Relaxed surfaces of AsTa2MoB (Cmcm)

Miller indices refer to the conventional cell with roughly a = 3.3 Å, b = 27.3 Å, c = 3.2 Å. A slab's termination, or an adsorbate's site, needn't be the most stable one. Unless it was free, the lattice is the bulk crystal's, which may come from another functional.

A (010) slab (2 As, 2 B, 2 Mo and 4 Ta atoms), relaxed in r2SCAN+rVV10:
10
Lattice="3.2524 0 0 0 3.3075 0 0 0 26.2811" pbc="T T F"
As 0.813 0 7.435
Ta 2.439 1.654 8.696
Mo 0.813 0 10.218
Ta 2.439 1.654 11.857
B 0.813 0 12.623
B 2.439 0 13.658
Ta 0.813 1.654 14.424
Mo 2.439 0 16.064
Ta 0.813 1.654 17.585
As 2.439 0 18.846

A (151) slab (10 As, 10 B, 10 Mo and 20 Ta atoms), relaxed in r2SCAN+rVV10:
50
Lattice="4.6387 0 0 -1.2571 14.7561 0 0 0 26.8354" pbc="T T F"
As -0.414 5.253 6.807
Ta 1.899 5.698 7.884
Mo -0.434 6.998 8.644
B 0.675 10.457 9.119
As 1.93 3.522 9.272
Ta 1.866 8.399 9.366
B -0.442 9.141 9.461
Ta 2.962 11.128 9.454
Ta 4.242 4.601 9.868
Mo 0.683 12.574 9.928
As 1.981 0.342 10.289
Ta 3.034 13.982 10.533
Mo 1.914 5.976 10.6
B 3.014 9.546 11.138
Ta -0.41 7.481 11.337
As 4.272 2.489 11.527
Ta 0.705 10.26 11.464
B 1.904 8.175 11.689
Ta 1.951 3.545 12.007
Mo 3.03 11.766 12.041
Ta 0.726 13.261 12.64
Mo -0.366 5 12.679
B 0.759 8.616 13.149
As 3.047 14.366 13.087
Ta 1.959 6.501 13.346
Ta 3.07 9.344 13.489
As 1.982 1.479 13.748
B -0.369 7.229 13.686
Ta 4.303 2.585 14.195
Mo 0.756 10.846 14.156
Mo 1.999 4.079 14.795
Ta 3.078 12.3 14.829
B 3.125 7.671 15.146
As 0.756 13.357 15.309
Ta -0.315 5.585 15.371
Ta 0.8 8.365 15.498
B 2.015 6.299 15.697
Mo 3.114 9.87 16.235
Ta 1.995 1.864 16.302
As 4.305 0.747 16.546
Mo 4.346 3.272 16.908
Ta 0.786 11.245 16.967
Ta 2.066 4.717 17.381
B 0.832 6.704 17.375
Ta 3.162 7.446 17.469
As 3.099 12.323 17.563
B -0.285 5.389 17.717
Mo 0.824 8.848 18.191
Ta 3.13 10.148 18.951
As 0.804 10.592 20.028

A (021) slab (8 As, 8 B, 8 Mo and 16 Ta atoms), relaxed in r2SCAN+rVV10:
40
Lattice="3.3075 0 0 1.6537 13.9538 0 0 0 27.3271" pbc="T T F"
As 3.308 0.924 7.641
Mo 1.654 9.235 7.57
B 1.654 11.366 8.381
Ta 3.307 7.476 8.513
Ta 3.308 12.956 8.612
Ta 1.654 2.143 9.239
As 1.654 5.685 9.643
Ta 3.308 10.27 9.572
B 1.654 11.985 10.038
Mo 3.308 0.393 10.446
Mo 1.654 8.27 10.597
As 3.307 3.195 10.913
B 1.654 10.636 11.302
Ta 3.308 6.292 11.696
Ta 3.308 12.398 11.708
Ta 1.654 1.619 12.383
Ta 3.308 9.455 12.591
B 1.654 11.225 13.037
As 1.654 4.769 13.062
Mo 1.654 13.632 13.619
Mo 1.654 7.453 13.709
As 3.308 2.363 14.265
B 1.654 9.86 14.29
Ta 3.307 11.63 14.736
Ta 3.307 5.512 14.944
Ta 1.653 0.84 15.631
Ta 3.307 8.687 15.619
B 1.654 10.449 16.025
As 1.654 3.936 16.414
Mo 1.654 12.815 16.73
Mo 1.654 6.738 16.881
B 1.654 9.1 17.289
As 3.307 1.446 17.684
Ta 3.307 10.815 17.755
Ta 3.308 4.989 18.088
Ta 3.307 8.129 18.715
Ta 3.308 13.609 18.814
B 1.653 9.719 18.946
As 1.654 6.207 19.686
Mo 1.654 11.85 19.757

A (221) slab (14 As, 14 B, 14 Mo and 28 Ta atoms), relaxed in r2SCAN+rVV10:
70
Lattice="7.2973 0 0 -0.7496 13.6493 0 0 0 25.0547" pbc="T T F"
As 3.663 8.781 7.088
Mo 5.721 10.31 7.631
As 0.916 2.401 7.754
Ta 0.807 9.031 8.027
B 5.87 12.537 8.019
Ta 3.028 0.778 8.165
Ta 3.066 3.752 8.351
As 5.304 4.92 8.602
Ta 0.703 11.846 8.582
B 4.442 13.493 8.595
Mo 5.152 2.258 8.816
Mo 2.94 10.166 9.02
B 2.943 12.512 9.218
Ta 0.03 0.566 9.444
Ta 5.162 8.506 9.4
Ta 0.025 3.851 9.761
As 0.129 7.304 9.82
Ta 5.121 11.607 9.966
B 1.517 13.45 10.11
Mo 2.285 2.197 10.285
As 2.269 4.994 10.424
Mo 0.063 9.98 10.398
B 0.053 12.372 10.744
Ta 4.502 0.499 10.873
Ta 2.259 8.381 10.946
Ta 4.492 3.773 11.128
As 4.431 7.06 11.445
Ta 2.265 11.533 11.352
B 5.92 13.309 11.517
Mo 6.686 2.1 11.739
Mo 4.479 9.783 11.884
As 6.66 4.914 12.052
B 4.461 12.212 12.134
Ta 1.57 0.395 12.302
Ta 6.657 8.059 12.382
Ta 1.588 3.68 12.673
Ta -0.622 11.343 12.753
B 3.035 13.176 12.921
As 1.585 6.825 13.002
Mo 3.766 1.956 13.17
Mo 1.559 9.639 13.315
B 1.575 12.079 13.538
As 3.814 4.679 13.61
Ta 5.98 0.206 13.703
Ta 3.753 7.966 13.926
Ta 5.986 3.358 14.109
Ta 3.743 11.24 14.182
B 0.145 13.017 14.311
As 5.976 6.744 14.63
Mo 0.884 1.759 14.657
Mo 5.96 9.542 14.77
B 5.979 11.938 14.945
Ta 3.124 0.132 15.089
As 0.819 4.435 15.235
Ta 0.923 7.888 15.294
Ta 0.917 11.173 15.611
Ta 3.084 3.233 15.654
B 4.553 12.876 15.836
Mo 5.306 1.573 16.035
Mo 3.093 9.481 16.239
As 2.942 6.819 16.452
B 3.053 11.896 16.459
Ta -0.504 13.542 16.472
Ta 5.179 7.987 16.704
Ta 5.217 10.961 16.889
Ta 0.141 2.708 17.027
B 1.625 12.851 17.036
As 0.031 9.338 17.301
Mo 2.524 1.429 17.424
As 4.582 2.958 17.967

A (111) slab (10 As, 10 B, 10 Mo and 20 Ta atoms), relaxed in r2SCAN+rVV10:
50
Lattice="4.6387 0 0 -1.1792 13.6189 0 0 0 26.2666" pbc="T T F"
As -0.494 8.244 6.751
Ta 1.816 9.081 7.551
Mo -0.531 10.584 7.769
Ta 1.745 12.086 8.087
B -0.54 12.828 8.146
As 4.18 4.908 8.896
B 4.161 0.168 9.107
Ta 1.822 0.858 9.404
Mo 4.159 2.427 9.495
Ta 1.853 3.935 9.537
As 1.837 7.456 9.56
Ta -0.487 8.621 9.755
Mo 1.814 10.213 9.985
Ta -0.509 11.808 10.266
B 1.799 12.588 10.343
B 0.686 13.487 11.517
Ta 4.189 0.659 11.565
Mo 1.873 2.306 11.709
Ta 4.195 3.913 11.764
As 1.881 5.106 11.825
As -0.454 7.173 11.977
Ta 1.867 8.34 12.139
Mo -0.46 9.93 12.285
Ta 1.855 11.569 12.469
B -0.459 12.366 12.549
B 3.052 13.292 13.718
Ta 1.916 0.47 13.797
Mo 4.231 2.109 13.982
Ta 1.905 3.699 14.127
As -0.413 4.866 14.289
As 1.891 6.934 14.442
Ta -0.424 8.126 14.503
Mo 1.899 9.733 14.557
Ta -0.418 11.381 14.701
B 1.906 12.171 14.75
B 0.794 13.071 15.924
Ta 4.281 0.231 16.001
Mo 1.957 1.826 16.281
Ta 4.258 3.418 16.512
As 1.935 4.584 16.706
Ta 1.918 8.104 16.73
Mo -0.387 9.613 16.772
Ta 1.949 11.181 16.862
B -0.389 11.871 17.16
As -0.409 7.132 17.37
B 3.132 12.831 18.121
Ta 0.847 13.572 18.179
Mo 4.303 1.456 18.498
Ta 1.956 2.958 18.715
As 4.266 3.795 19.516

A (131) slab (10 As, 10 B, 10 Mo and 20 Ta atoms), relaxed in r2SCAN+rVV10:
50
Lattice="4.6387 0 0 1.1012 14.0083 0 0 0 25.5884" pbc="T T F"
As 1.867 7.028 6.8
Ta 4.177 7.703 7.749
B 2.955 12.619 8.13
Mo 1.844 9.13 8.241
Ta 5.241 13.337 8.346
As 1.908 3.399 8.519
Mo 1.861 0.837 8.568
Ta 4.144 10.632 8.723
B 1.836 11.383 8.699
Ta 4.216 2.318 8.922
As 4.209 5.804 9.484
Ta 1.883 6.954 9.85
B 5.296 12.06 10.272
Mo 4.193 8.457 10.355
Ta 2.988 12.821 10.476
Mo 4.21 0.395 10.786
Ta 1.871 10.053 10.816
Ta 1.908 1.987 11.134
B 4.185 10.804 11.05
As 4.23 3.126 11.367
As 1.912 5.158 11.831
Ta 4.229 6.292 12.145
B 3.038 11.482 12.413
Mo 1.914 7.831 12.559
Ta 5.352 12.254 12.623
Ta 4.238 9.428 12.965
Mo 3.037 13.851 13.03
B 1.912 10.2 13.175
Ta 4.259 1.382 13.444
As 1.938 2.516 13.757
As 4.258 4.548 14.221
Ta 1.941 5.687 14.454
B 5.405 10.879 14.538
Mo 4.279 7.279 14.802
Ta 3.079 11.629 14.773
Ta 1.963 8.861 15.112
Mo 5.396 13.225 15.234
B 4.294 9.622 15.317
Ta 1.967 0.72 15.739
As 4.279 1.869 16.104
Ta 4.272 5.356 16.667
B 3.114 10.299 16.89
Ta 5.445 11.05 16.866
Mo 1.988 6.837 17.02
As 1.942 4.275 17.07
Ta 4.348 8.345 17.242
Mo 3.107 12.552 17.348
B 1.996 9.064 17.459
Ta 5.412 13.979 17.839
As 1.982 0.646 18.788
